Relaxed surfaces of AlCr2O6 (P42/mnm)

Miller indices refer to the conventional cell with roughly a = 4.4 Å, c = 8.6 Å. A slab's termination, or an adsorbate's site, needn't be the most stable one. Unless it was free, the lattice is the bulk crystal's, which may come from another functional.

A (101) slab (6 Al, 12 Cr and 36 O atoms, net moment 18 μB), relaxed in r2SCAN:
54
Lattice="4.3909 0 0 0 9.6328 0 0 0 24.9434" pbc="T T F"
O 0.343 3.397 6.086
O 1.852 8.214 6.086
O 3.312 1.461 7.205
O 3.275 6.277 7.205
Cr 4.273 2.773 7.438
Cr 2.314 7.59 7.438
O 1.265 2.348 8.342
O 0.93 7.165 8.342
O 3.529 3.991 8.398
O 3.058 8.808 8.398
Al 2.292 0.814 8.713
Al 4.294 5.631 8.713
O 0.894 0.163 9.629
O 1.301 4.979 9.629
O 3.155 1.759 9.92
Cr 2.143 3.347 9.94
O 3.432 6.575 9.92
Cr 0.053 8.163 9.94
O 0.92 2.759 11.084
O 1.275 7.576 11.084
Cr 0.027 1.085 11.198
O 3.108 4.255 11.219
Cr 2.168 5.902 11.198
O 3.478 9.071 11.219
O 1.327 0.454 12.36
O 0.868 5.27 12.36
Al 0 3.628 12.472
Al 2.195 8.445 12.472
O 3.523 1.986 12.583
O 3.064 6.803 12.583
Cr 2.223 1.355 13.745
O 1.283 3.002 13.724
Cr 4.364 6.171 13.745
O 0.913 7.818 13.724
O 3.47 4.498 13.86
O 3.116 9.314 13.86
O 0.959 0.681 15.023
Cr 2.248 3.91 15.003
O 1.236 5.498 15.023
Cr 4.338 8.726 15.003
O 3.09 2.278 15.314
O 3.496 7.094 15.314
Al 0.097 1.626 16.231
Al 2.099 6.443 16.231
O 0.862 3.265 16.545
O 1.333 8.082 16.545
O 3.46 0.092 16.602
O 3.126 4.908 16.602
Cr 0.118 4.483 17.506
Cr 2.077 9.3 17.506
O 1.116 0.98 17.738
O 1.079 5.796 17.738
O 4.048 3.86 18.857
O 2.539 8.676 18.857
